Relaxed structures from a DFT study of these cases:
- a Si vacancy with added 2 H near the interface of Si3N4 on Si(001)
- a Si vacancy near the interface of Si3N4 on Si(001)

They can include metastable forms and reference structures, such as a clean host or a free molecule. Learned potentials proposed many of the starting structures, and made any amorphous part.

A periodic cell (H18N72Si162), relaxed in r2SCAN:
252
Lattice="11.5491 0 0 0 11.5491 0 0.5542 0.4135 28.1478" pbc="T T T"
N 6.863 3.534 0.027
Si 6.566 8.953 0.042
N 11.404 5.031 0.089
N 6.564 10.641 0.126
H 0.108 5.996 0.266
N 4.039 3.936 0.464
N 4.161 0.225 0.577
Si 9.718 0.462 0.792
Si 9.925 4.562 0.976
Si 9.721 8.47 0.967
Si 2.481 3.463 1.143
Si 5.642 3.801 1.211
Si 2.552 11.522 1.239
Si 2.816 7.729 1.322
Si 5.651 11.417 1.414
Si 5.212 7.838 1.542
Si 9.97 2.374 2.212
Si 2.126 5.668 2.338
Si 9.771 6.395 2.369
Si 5.885 5.812 2.503
Si 9.632 10.21 2.475
Si 5.994 1.922 2.576
Si 2.165 9.639 2.574
Si 2.268 1.81 2.705
Si 5.718 9.679 2.929
Si 8.04 2.169 3.72
Si 0.184 6.062 3.691
Si 0.2 2.156 3.784
Si 7.875 6.054 3.76
Si 0.097 9.889 3.759
Si 3.966 5.777 3.882
Si 7.829 9.852 3.946
Si 4.147 1.937 4.054
Si 3.841 9.737 4.218
Si 0.18 4.12 5.104
Si 7.933 4.088 5.11
Si 0.163 7.931 5.13
Si 0.164 0.23 5.183
Si 7.895 0.275 5.215
Si 7.859 7.887 5.229
Si 4.047 3.935 5.298
Si 3.95 7.703 5.316
Si 4.005 0.127 5.489
Si 9.828 4.077 6.516
Si 9.811 7.859 6.546
Si 9.81 0.187 6.589
Si 2.059 4.043 6.555
Si 6.024 4.042 6.552
Si 5.941 7.842 6.584
Si 2.012 7.852 6.599
Si 2.008 0.208 6.678
Si 6.017 0.192 6.673
Si 9.812 2.162 7.899
Si 9.807 9.773 7.933
Si 2.035 2.162 7.969
Si 5.981 2.155 7.964
Si 2.046 5.944 7.951
Si 5.978 5.943 7.95
Si 9.814 5.961 7.952
Si 2.057 9.77 7.958
Si 5.982 9.757 7.955
Si 4.007 2.165 9.268
Si 7.914 2.16 9.301
Si 11.682 2.161 9.334
Si 4.009 5.986 9.255
Si 7.881 5.96 9.33
Si 7.893 9.744 9.325
Si 4.019 9.768 9.263
Si 11.709 9.751 9.341
Si 11.719 5.943 9.356
Si 4.019 0.173 10.533
Si 7.909 0.192 10.577
Si 11.698 0.188 10.604
Si 3.998 4.101 10.628
Si 7.883 4.058 10.718
Si 11.711 4.051 10.747
Si 7.869 7.843 10.75
Si 4.015 7.864 10.684
Si 11.729 7.841 10.758
Si 2.112 0.21 11.896
Si 5.947 0.232 11.86
Si 5.887 4.083 12.017
Si 9.797 11.685 11.972
Si 2.14 4.081 12.072
Si 9.794 4.061 12.111
Si 9.795 7.788 12.117
Si 2.135 7.876 12.126
Si 5.902 7.875 12.104
Si 5.667 2.103 13.225
Si 2.349 2.084 13.264
Si 9.796 2.054 13.299
Si 2.102 9.916 13.341
Si 5.941 9.932 13.29
Si 9.792 9.767 13.353
Si 5.891 5.927 13.514
Si 2.129 5.945 13.56
Si 9.8 5.915 13.605
Si 7.697 2.013 14.504
Si 0.32 2.02 14.568
Si 4.04 10.301 14.627
Si 7.849 9.758 14.665
Si 11.714 9.792 14.699
Si 7.794 5.843 14.917
Si 4.027 5.942 15.004
Si 11.777 5.917 14.986
Si 4.111 8.339 15.928
Si 7.826 11.729 15.924
Si 11.664 11.733 16.005
Si 7.837 3.723 16.067
Si 11.762 3.772 16.096
Si 7.759 7.877 16.128
Si 4.001 0.706 16.243
Si 11.844 7.984 16.23
Si 3.999 3.256 16.693
H 9.614 9.789 17.119
Si 9.692 0.685 17.264
Si 9.801 3.155 17.257
Si 9.737 8.299 17.289
Si 5.889 8.532 17.446
Si 2.36 8.679 17.392
Si 6.026 11.709 17.432
Si 1.979 11.791 17.44
Si 6.216 3.137 17.701
Si 1.788 3.225 17.793
N 6.035 10.124 18.185
N 2.112 10.239 18.266
N 6.4 1.498 18.522
N 1.524 1.588 18.535
N 2.769 7.42 18.533
H 6.364 6.634 18.733
N 5.647 7.356 18.703
N 9.809 3.988 18.863
H 11.587 7.163 18.893
H 6.745 10.084 18.927
N 6.667 4.311 18.958
N 1.344 4.486 18.96
N 4.028 5.082 19.433
Si 4.18 6.815 19.39
N 11.122 9.891 19.435
Si 9.907 11.151 19.402
Si 1.358 7.319 19.532
Si 9.815 8.707 19.6
Si 8.243 4.058 19.687
Si 11.33 4.228 19.767
Si 1.236 10.139 19.797
Si 0.72 1.333 20.103
N 8.727 10.06 20.101
Si 5.378 4.28 20.187
N 10.611 0.833 20.303
Si 6.462 1.666 20.264
Si 2.484 4.879 20.263
H 9.991 1.609 20.513
N 1.629 8.717 20.544
N 7.848 2.623 20.655
N 5.125 2.68 20.703
N 0.472 2.902 20.677
N 1.758 6.321 20.81
N 1.566 11.512 20.838
H 4.013 10.249 20.875
N 9.305 7.759 20.981
N 8.404 5.054 21.093
H 6.119 8.635 21.069
N 4.167 7.165 21.172
N 10.961 5.068 21.27
N 6.012 0.547 21.536
Si 2.587 7.716 21.523
H 6.526 5.779 21.592
Si 8.351 9.21 21.592
N 5.79 5.088 21.664
Si 9.608 6.154 21.683
N 6.625 9.205 21.747
N 3.101 4.362 21.813
N 3.994 10.39 21.887
Si 8.304 3.606 22.019
Si 11.251 3.496 22.062
Si 4.89 1.782 22.163
Si 4.296 5.697 22.207
Si 2.654 11.462 22.237
Si 5.707 10.558 22.306
N 3.174 1.565 22.366
N 9.788 2.8 22.413
H 11.602 8.759 22.477
Si 2.512 3.099 22.839
H 11.033 11.565 22.801
N 11.314 7.97 23.044
N 2.42 8.074 23.11
N 0.828 3.039 23.226
N 8.974 9.542 23.223
N 9.297 6.419 23.419
N 7.985 3.814 23.729
N 5.445 2.027 23.82
Si 9.825 8.087 23.826
N 2.108 10.832 23.816
N 10.901 11.524 23.812
N 8.227 0.945 23.862
Si 9.102 2.419 23.924
N 4.228 5.943 23.913
Si 1.111 7.425 23.927
N 6.058 10.813 24.014
N 1.365 5.782 24.084
H 4.445 7.915 24.247
Si 9.236 11.082 24.175
Si 2.676 9.239 24.319
Si 6.592 0.875 24.446
N 3.091 3.524 24.376
H 0.604 5.269 24.52
Si 8.398 5.333 24.487
Si 2.833 5.199 24.741
N 4.308 8.816 24.698
Si 11.985 2.738 24.846
Si 0.808 11.536 24.776
N 7.049 6.306 24.891
Si 5.503 5.639 25.018
N 10.278 2.505 25.091
Si 4.474 2.794 25.072
N 1.41 8.424 25.325
Si 5.562 9.763 25.297
N 1.299 1.482 25.536
N 10.103 8.397 25.552
N 5.246 4.138 25.793
N 11.951 4.084 25.902
N 8.817 10.836 25.854
N 9.124 4.894 26.018
N 11.898 10.709 26.147
N 6.581 1.005 26.19
N 3.931 1.73 26.318
Si 10.313 3.727 26.258
N 6.987 8.84 26.287
Si 11.671 9.031 26.261
Si 6.771 7.077 26.449
Si 8.826 9.225 26.353
N 2.818 5.337 26.483
N 4.752 10.575 26.53
N 5.196 6.519 26.57
Si 2.312 1.716 26.941
Si 5.042 0.631 27.003
H 4.035 10.038 27
Si 8.008 11.938 27.03
Si 4.445 5.063 27.069
Si 1.421 4.577 27.157
H 10.273 3.267 27.644
Si 8.587 5.088 27.685
N 7.791 6.585 27.697
Si 12.005 11.074 27.824
N 9.04 1.333 27.895
N 2.06 3.182 27.937
H 2.988 8.328 28.039
N 11.611 9.243 28.029
N 2.043 11.883 27.996
H 7.756 2.979 28.118
H 8.387 7.315 28.077
N 8.848 9.002 28.063

A periodic cell (H18N72Si162, charge +1, net moment 1 μB), relaxed in r2SCAN:
252
Lattice="11.5491 0 0 0 11.5491 0 0.5542 0.4135 28.1478" pbc="T T T"
N 6.869 3.53 0.031
Si 6.569 8.951 0.041
N 11.411 5.028 0.098
N 6.568 10.639 0.129
H 0.104 5.999 0.26
N 4.043 3.935 0.466
N 4.164 0.223 0.579
Si 9.722 0.458 0.794
Si 9.929 4.56 0.978
Si 9.724 8.469 0.967
Si 2.486 3.457 1.143
Si 5.646 3.798 1.212
Si 2.555 11.519 1.239
Si 2.82 7.724 1.322
Si 5.654 11.414 1.414
Si 5.215 7.835 1.543
Si 9.973 2.371 2.215
Si 2.131 5.663 2.338
Si 9.775 6.393 2.373
Si 5.889 5.809 2.504
Si 9.635 10.205 2.481
Si 5.998 1.918 2.578
Si 2.168 9.634 2.575
Si 2.273 1.806 2.707
Si 5.72 9.675 2.932
Si 8.044 2.163 3.721
Si 0.189 6.054 3.691
Si 0.205 2.15 3.785
Si 7.88 6.05 3.763
Si 0.101 9.882 3.761
Si 3.971 5.77 3.883
Si 7.831 9.846 3.95
Si 4.152 1.93 4.054
Si 3.842 9.733 4.22
Si 0.185 4.113 5.105
Si 7.935 4.083 5.112
Si 0.172 7.922 5.132
Si 0.168 0.223 5.185
Si 7.897 0.271 5.218
Si 7.859 7.882 5.237
Si 4.051 3.928 5.298
Si 3.954 7.695 5.315
Si 4.008 0.121 5.491
Si 9.833 4.068 6.515
Si 9.818 7.849 6.544
Si 9.813 0.178 6.59
Si 2.065 4.035 6.556
Si 6.027 4.035 6.554
Si 2.021 7.845 6.604
Si 5.938 7.835 6.591
Si 2.012 0.201 6.679
Si 6.018 0.184 6.676
Si 9.813 2.152 7.901
Si 9.811 9.763 7.931
Si 5.983 2.148 7.965
Si 2.038 2.155 7.97
Si 2.055 5.934 7.955
Si 5.973 5.933 7.955
Si 9.817 5.95 7.951
Si 2.066 9.765 7.962
Si 5.98 9.752 7.96
Si 4.01 2.156 9.27
Si 7.915 2.152 9.304
Si 11.687 2.152 9.335
Si 4.011 5.97 9.274
Si 7.883 5.957 9.323
Si 7.896 9.725 9.319
Si 11.715 9.73 9.337
Si 4.022 9.764 9.28
Si 11.726 5.939 9.351
Si 4.025 0.18 10.549
Si 7.919 0.174 10.564
Si 11.687 0.172 10.594
Si 4.003 4.074 10.647
Si 11.702 4.044 10.742
Si 7.887 4.057 10.711
Si 4.015 7.855 10.695
Si 7.868 7.832 10.751
Si 11.73 7.829 10.761
Si 5.965 0.189 11.862
Si 2.108 11.708 11.898
Si 5.898 4.099 12.03
Si 9.797 11.667 11.97
Si 2.139 4.105 12.086
Si 9.793 4.071 12.11
Si 9.794 7.781 12.114
Si 2.133 7.859 12.131
Si 5.903 7.858 12.109
Si 2.003 2.073 13.191
Si 5.936 2.091 13.186
Si 9.789 2.053 13.267
Si 5.949 9.906 13.3
Si 9.79 9.755 13.354
Si 2.088 9.886 13.359
Si 5.89 5.926 13.537
Si 2.123 5.948 13.588
Si 9.796 5.92 13.607
Si 7.809 2.011 14.544
Si 11.738 2.015 14.623
Si 4.039 10.279 14.615
Si 7.856 9.747 14.674
Si 11.699 9.781 14.711
Si 7.799 5.85 14.926
Si 4.024 5.914 15.029
Si 11.762 5.926 14.995
Si 4.106 8.326 15.93
Si 7.842 11.712 15.935
Si 11.632 11.711 16.03
Si 7.851 3.742 16.081
Si 11.738 3.795 16.111
Si 7.76 7.878 16.144
Si 3.988 0.73 16.18
Si 11.836 7.986 16.247
Si 3.992 3.345 16.671
H 9.607 9.791 17.124
Si 9.68 0.683 17.297
Si 9.796 3.16 17.282
Si 9.734 8.304 17.308
Si 1.977 0.258 17.425
Si 5.88 8.543 17.445
Si 2.361 8.687 17.393
Si 6.015 11.732 17.404
Si 6.214 3.154 17.693
Si 1.782 3.242 17.787
N 6.005 10.148 18.157
N 2.116 10.256 18.25
N 6.37 1.515 18.503
N 1.537 1.604 18.522
N 2.771 7.426 18.527
N 5.643 7.377 18.708
H 6.386 6.688 18.783
N 9.808 3.995 18.873
H 11.589 7.172 18.892
H 6.679 10.116 18.933
N 6.664 4.318 18.953
N 1.341 4.499 18.953
N 4.026 5.085 19.423
Si 4.179 6.821 19.392
N 11.128 9.896 19.436
Si 9.913 11.154 19.425
Si 1.36 7.327 19.531
Si 9.819 8.713 19.616
Si 8.238 4.064 19.692
Si 11.331 4.238 19.774
Si 1.245 10.149 19.794
Si 0.735 1.344 20.102
N 8.736 10.067 20.119
Si 5.375 4.285 20.188
N 10.628 0.846 20.301
Si 6.454 1.671 20.258
Si 2.482 4.885 20.263
H 10.008 1.619 20.524
N 1.641 8.727 20.535
N 7.844 2.623 20.646
N 5.121 2.685 20.699
N 0.486 2.913 20.677
N 1.758 6.328 20.807
N 1.581 11.522 20.829
H 4.016 10.259 20.873
N 9.302 7.759 20.986
N 8.403 5.054 21.097
H 6.115 8.627 21.083
N 4.167 7.166 21.17
N 10.962 5.072 21.275
N 6.01 0.55 21.528
Si 2.59 7.724 21.523
H 6.529 5.779 21.596
Si 8.35 9.209 21.605
N 5.788 5.092 21.661
Si 9.608 6.155 21.69
N 6.624 9.207 21.748
N 3.101 4.367 21.81
N 3.996 10.392 21.887
Si 8.306 3.602 22.019
Si 11.254 3.498 22.065
Si 4.891 1.785 22.164
Si 4.296 5.7 22.211
Si 2.659 11.466 22.24
Si 5.707 10.561 22.308
N 3.176 1.569 22.365
N 9.79 2.794 22.406
H 11.603 8.777 22.501
Si 2.514 3.102 22.84
H 11.034 11.567 22.804
N 11.315 7.971 23.045
N 2.421 8.077 23.109
N 0.831 3.04 23.227
N 8.974 9.54 23.231
N 9.3 6.418 23.423
N 7.991 3.812 23.727
N 5.448 2.028 23.819
Si 9.828 8.085 23.833
N 2.109 10.834 23.815
N 10.903 11.522 23.815
N 8.23 0.944 23.862
Si 9.107 2.416 23.922
N 4.23 5.945 23.915
Si 1.113 7.425 23.927
N 6.06 10.816 24.013
N 1.367 5.783 24.084
H 4.447 7.916 24.248
Si 9.239 11.081 24.18
Si 2.678 9.24 24.319
Si 6.595 0.877 24.448
N 3.094 3.527 24.376
H 0.606 5.271 24.522
Si 8.4 5.332 24.489
Si 2.835 5.201 24.744
N 4.311 8.818 24.696
Si 11.989 2.74 24.849
Si 0.81 11.536 24.778
N 7.051 6.306 24.892
Si 5.505 5.64 25.02
N 10.282 2.507 25.088
Si 4.477 2.795 25.072
N 1.414 8.425 25.325
Si 5.564 9.765 25.297
N 1.302 1.482 25.538
N 10.107 8.395 25.557
N 5.249 4.138 25.794
N 11.954 4.085 25.905
N 8.821 10.836 25.858
N 9.126 4.892 26.02
N 11.902 10.707 26.15
N 6.585 1.005 26.192
N 3.934 1.73 26.319
Si 10.315 3.727 26.258
N 6.991 8.84 26.29
Si 11.675 9.03 26.263
Si 8.83 9.224 26.356
N 2.821 5.337 26.486
Si 6.774 7.076 26.45
N 4.756 10.575 26.532
N 5.198 6.52 26.573
Si 2.315 1.716 26.942
Si 5.045 0.632 27.003
H 4.035 10.039 26.997
Si 8.011 11.938 27.032
Si 4.449 5.062 27.071
Si 1.424 4.576 27.16
H 10.27 3.266 27.644
Si 8.589 5.087 27.686
N 7.792 6.584 27.701
Si 12.009 11.071 27.826
N 9.043 1.331 27.902
N 2.063 3.181 27.941
H 2.99 8.321 28.04
N 11.615 9.242 28.032
N 2.046 11.882 27.999
H 7.762 2.976 28.12
H 8.39 7.313 28.078
N 8.851 9 28.066

A periodic cell (H18N72Si162, charge +1, net moment 1 μB), relaxed in r2SCAN:
252
Lattice="11.5491 0 0 0 11.5491 0 0.5542 0.4135 28.1478" pbc="T T T"
N 6.85 3.515 0.035
N 11.395 5.015 0.091
Si 6.563 8.935 0.057
N 6.551 10.624 0.129
H 0.097 5.979 0.279
N 4.029 3.927 0.464
N 4.148 0.203 0.573
Si 9.708 0.441 0.812
Si 9.92 4.535 0.986
Si 9.721 8.451 0.977
Si 2.471 3.452 1.152
Si 5.63 3.784 1.222
Si 2.539 11.506 1.246
Si 2.799 7.709 1.345
Si 5.635 11.397 1.421
Si 5.2 7.815 1.554
Si 9.955 2.347 2.237
Si 2.11 5.646 2.364
Si 9.759 6.365 2.386
Si 5.87 5.788 2.523
Si 9.621 10.18 2.5
Si 5.975 1.899 2.589
Si 2.143 9.621 2.594
Si 2.252 1.791 2.713
Si 5.7 9.658 2.942
Si 8.018 2.135 3.744
Si 0.163 6.023 3.726
Si 0.184 2.116 3.811
Si 7.859 6.021 3.784
Si 0.077 9.848 3.802
Si 3.951 5.744 3.905
Si 7.809 9.818 3.971
Si 4.127 1.903 4.07
Si 3.823 9.706 4.237
Si 0.156 4.075 5.138
Si 7.905 4.05 5.137
Si 0.137 0.192 5.226
Si 7.869 0.24 5.248
Si 0.132 7.883 5.184
Si 4.024 3.897 5.32
Si 3.924 7.668 5.34
Si 7.824 7.85 5.261
Si 3.979 0.093 5.512
Si 9.796 4.023 6.547
Si 9.775 0.147 6.638
Si 2.04 3.994 6.585
Si 5.994 3.995 6.583
Si 1.998 7.801 6.643
Si 5.904 7.796 6.626
Si 9.761 7.806 6.6
Si 1.988 0.166 6.715
Si 5.985 0.151 6.709
Si 2.009 2.119 8.012
Si 5.941 2.113 8.007
Si 9.768 2.123 7.958
Si 2.029 5.883 7.995
Si 5.933 5.886 7.992
Si 9.757 5.888 8
Si 2.035 9.725 7.998
Si 5.939 9.715 7.996
Si 9.756 9.726 7.986
Si 3.974 2.114 9.327
Si 3.983 5.897 9.331
Si 3.988 9.723 9.327
Si 7.857 2.115 9.367
Si 11.654 2.126 9.374
Si 7.816 5.862 9.393
Si 11.682 5.89 9.371
Si 7.831 9.693 9.386
Si 11.677 9.694 9.368
Si 3.983 11.684 10.609
Si 7.839 11.699 10.647
Si 11.659 11.684 10.616
Si 3.958 4.011 10.744
Si 3.988 7.794 10.726
Si 7.76 3.973 10.844
Si 11.674 4.026 10.788
Si 7.833 7.759 10.779
Si 11.705 7.774 10.779
Si 2.049 11.705 11.93
Si 9.762 11.644 11.981
Si 5.888 11.711 11.977
Si 9.742 4.043 12.123
Si 5.879 7.73 12.138
Si 9.77 7.748 12.13
Si 2.082 4.043 12.159
Si 2.105 7.79 12.159
Si 5.759 3.911 12.258
Si 2.082 2.022 13.32
Si 9.744 2.033 13.276
Si 2.067 9.838 13.329
Si 5.972 9.783 13.27
Si 9.785 9.732 13.359
Si 5.658 1.883 13.587
Si 9.766 5.893 13.622
Si 5.822 5.84 13.654
Si 2.122 5.903 13.67
Si 7.785 1.965 14.544
Si 4.055 10.138 14.531
Si 11.692 2.01 14.579
Si 7.859 9.714 14.679
Si 11.702 9.777 14.709
Si 7.783 5.826 14.959
Si 11.728 5.927 15.012
Si 3.991 6.019 15.237
Si 4.164 0.593 15.835
Si 4.112 8.34 15.95
Si 7.911 11.688 15.939
Si 11.646 11.731 16.004
Si 7.835 3.707 16.072
Si 11.705 3.783 16.08
Si 7.765 7.862 16.164
Si 11.819 7.995 16.251
H 9.583 9.801 17.148
Si 2.031 0.334 17.319
Si 9.717 0.674 17.304
Si 9.786 3.138 17.287
Si 9.73 8.315 17.323
Si 6.052 11.752 17.323
Si 3.975 4.311 17.418
Si 5.895 8.588 17.435
Si 2.353 8.737 17.355
Si 6.181 3.218 17.683
Si 1.758 3.335 17.752
N 6.006 10.193 18.145
N 2.16 10.332 18.189
N 6.297 1.558 18.453
N 1.627 1.672 18.467
N 2.773 7.453 18.494
N 5.641 7.429 18.716
N 9.8 4.001 18.874
N 1.273 4.575 18.928
H 6.437 6.834 18.921
H 11.577 7.223 18.877
H 6.702 10.177 18.901
N 6.688 4.353 18.958
N 4.007 5.066 19.237
Si 4.172 6.888 19.362
N 11.171 9.904 19.417
Si 9.959 11.165 19.411
Si 1.356 7.375 19.495
Si 9.853 8.723 19.624
Si 8.245 4.074 19.691
Si 1.29 10.198 19.74
Si 11.299 4.264 19.767
Si 0.802 1.386 20.047
N 8.793 10.088 20.144
N 10.698 0.88 20.241
Si 6.44 1.675 20.212
Si 5.405 4.28 20.168
Si 2.393 4.913 20.251
H 10.069 1.652 20.436
N 1.691 8.774 20.485
N 7.837 2.622 20.62
N 0.529 2.951 20.649
N 5.117 2.7 20.682
N 1.727 6.372 20.783
H 4.041 10.303 20.847
N 1.631 11.56 20.781
N 9.313 7.761 20.987
H 6.173 8.716 20.975
N 8.401 5.051 21.107
N 4.136 7.133 21.124
N 10.956 5.073 21.281
N 6.011 0.559 21.497
H 6.519 5.803 21.547
Si 2.579 7.755 21.499
N 5.761 5.133 21.601
Si 8.378 9.221 21.61
N 3.105 4.389 21.745
Si 9.605 6.158 21.7
N 6.646 9.223 21.722
N 4.01 10.397 21.865
Si 11.263 3.489 22.048
Si 8.321 3.581 22.004
Si 4.908 1.789 22.153
Si 4.279 5.71 22.197
Si 2.674 11.476 22.219
N 3.192 1.582 22.341
Si 5.721 10.568 22.293
N 9.804 2.766 22.379
H 11.594 8.804 22.531
Si 2.523 3.108 22.806
H 11.032 11.565 22.802
N 11.317 7.972 23.041
N 2.426 8.087 23.088
N 0.845 3.043 23.205
N 8.979 9.53 23.242
N 9.308 6.411 23.432
N 8.006 3.798 23.708
N 5.458 2.023 23.808
Si 9.833 8.077 23.845
N 2.115 10.841 23.791
N 10.906 11.514 23.813
N 8.238 0.933 23.859
Si 9.122 2.401 23.906
N 4.234 5.944 23.895
Si 1.122 7.43 23.916
N 6.07 10.813 23.999
N 1.379 5.785 24.061
H 4.454 7.916 24.223
Si 9.243 11.071 24.191
N 3.113 3.534 24.333
Si 2.686 9.249 24.307
Si 6.604 0.871 24.449
H 0.616 5.275 24.502
Si 8.403 5.315 24.49
Si 2.837 5.199 24.737
N 4.319 8.818 24.67
Si 12.003 2.743 24.833
Si 0.816 11.536 24.773
N 7.053 6.29 24.883
Si 5.504 5.635 25.015
N 10.298 2.505 25.066
Si 4.477 2.787 25.061
N 1.422 8.432 25.309
Si 5.572 9.759 25.287
N 1.312 1.485 25.523
N 10.112 8.39 25.562
N 5.242 4.133 25.782
N 11.96 4.091 25.884
N 8.819 10.827 25.864
N 9.118 4.865 26.02
N 11.911 10.706 26.145
N 6.581 0.995 26.19
N 3.931 1.728 26.309
Si 10.323 3.715 26.251
N 6.99 8.829 26.281
Si 11.681 9.029 26.263
Si 6.775 7.067 26.446
Si 8.829 9.214 26.365
N 2.819 5.327 26.474
N 4.745 10.571 26.507
N 5.195 6.512 26.56
Si 2.313 1.711 26.943
Si 5.036 0.622 27.001
H 4.048 10.022 26.994
Si 8.004 11.926 27.042
Si 4.445 5.053 27.069
Si 1.419 4.571 27.156
H 10.3 3.236 27.631
Si 8.58 5.063 27.69
N 7.793 6.567 27.69
Si 12 11.068 27.829
N 9.035 1.318 27.909
N 2.057 3.176 27.934
N 11.606 9.238 28.028
N 2.037 11.878 27.996
H 7.747 2.961 28.133
H 8.384 7.294 28.083
H 2.971 8.301 28.06
N 8.845 8.986 28.072
